Relaxed crystal structures

Sn3SbSe6 (P21/m), relaxed in r2SCAN+rVV10:
{"group": "P2_1/m", "cell": {"a": 10.097, "b": 3.952, "c": 13.768, "beta": 99.49}, "sites": [["Sn", "2e", 0.0653, 0.25, 0.2877], ["Sn", "2e", 0.4236, 0.25, 0.819], ["Sn", "2e", 0.6451, 0.25, 0.572], ["Sb", "2e", 0.8356, 0.25, 0.0484], ["Se", "2e", 0.3357, 0.25, 0.2882], ["Se", "2e", 0.3504, 0.25, 0.0095], ["Se", "2e", 0.3765, 0.25, 0.5687], ["Se", "2e", 0.765, 0.25, 0.239], ["Se", "2e", 0.9131, 0.25, 0.5726], ["Se", "2e", 0.9542, 0.25, 0.8699]]}

Sn3SbSe6 (P21/m), relaxed in r2SCAN+rVV10:
{"group": "P2_1/m", "cell": {"a": 9.757, "b": 3.932, "c": 14.232, "beta": 89.75}, "sites": [["Sn", "2e", 0.16, 0.25, 0.0481], ["Sn", "2e", 0.5326, 0.25, 0.8404], ["Sn", "2e", 0.652, 0.25, 0.4488], ["Sb", "2e", 0.0252, 0.25, 0.6443], ["Se", "2e", 0.0113, 0.25, 0.8865], ["Se", "2e", 0.671, 0.25, 0.0172], ["Se", "2e", 0.2847, 0.25, 0.2148], ["Se", "2e", 0.5114, 0.25, 0.6223], ["Se", "2e", 0.1559, 0.25, 0.4815], ["Se", "2e", 0.8105, 0.25, 0.2859]]}
